Relaxed crystal structures

RuP2 (Pnnm), relaxed in PBE:
{"group": "Pnnm", "cell": {"a": 5.14, "b": 5.921, "c": 2.9}, "sites": [["Ru", "2a", 0, 0, 0], ["P", "4g", 0.1623, 0.3725, 0]]}

PdCl2 (Immm), relaxed in PBE:
{"group": "Immm", "cell": {"a": 2.703, "b": 3.445, "c": 16.79}, "sites": [["Pd", "2a", 0, 0, 0], ["Cl", "4i", 0, 0, 0.1344]]}

MgTe2 (Pnnm), relaxed in PBE:
{"group": "Pnnm", "cell": {"a": 5.814, "b": 7.131, "c": 4.482}, "sites": [["Mg", "2a", 0, 0, 0], ["Te", "4g", 0.193, 0.3838, 0]]}

ZrS2 (Pnnm), relaxed in PBE:
{"group": "Pnnm", "cell": {"a": 5.853, "b": 6.335, "c": 3.712}, "sites": [["Zr", "2a", 0, 0, 0], ["S", "4g", 0.2644, 0.3346, 0]]}

FeP2 (Pnnm), relaxed in PBE:
{"group": "Pnnm", "cell": {"a": 4.96, "b": 5.643, "c": 2.723}, "sites": [["Fe", "2a", 0, 0, 0], ["P", "4g", 0.1708, 0.3677, 0]]}

SrN2 (I4/mmm), relaxed in PBE:
{"group": "I4/mmm", "cell": {"a": 3.846, "c": 6.286}, "sites": [["Sr", "2a", 0, 0, 0], ["N", "4e", 0, 0, 0.4006]]}

Sr2Ge (Fm-3m), relaxed in PBE:
{"group": "Fm-3m", "cell": {"a": 7.684}, "sites": [["Sr", "8c", 0.25, 0.25, 0.25], ["Ge", "4a", 0, 0, 0]]}

Sr2Ge (P42/mnm), relaxed in PBE:
{"group": "P4_2/mnm", "cell": {"a": 7.208, "c": 5.043}, "sites": [["Ge", "2a", 0, 0, 0], ["Sr", "4f", 0.309, 0.309, 0]]}

CaTe2 (Pnnm), relaxed in PBE:
{"group": "Pnnm", "cell": {"a": 6.077, "b": 7.697, "c": 4.837}, "sites": [["Ca", "2a", 0, 0, 0], ["Te", "4g", 0.1815, 0.3892, 0]]}

FeS2 (Pnnm), relaxed in PBE:
{"group": "Pnnm", "cell": {"a": 4.439, "b": 5.409, "c": 3.39}, "sites": [["Fe", "2a", 0, 0, 0], ["S", "4g", 0.2062, 0.3752, 0]]}

ZrSe2 (Pnnm), relaxed in PBE:
{"group": "Pnnm", "cell": {"a": 6.067, "b": 6.733, "c": 3.818}, "sites": [["Zr", "2a", 0, 0, 0], ["Se", "4g", 0.2503, 0.3413, 0]]}
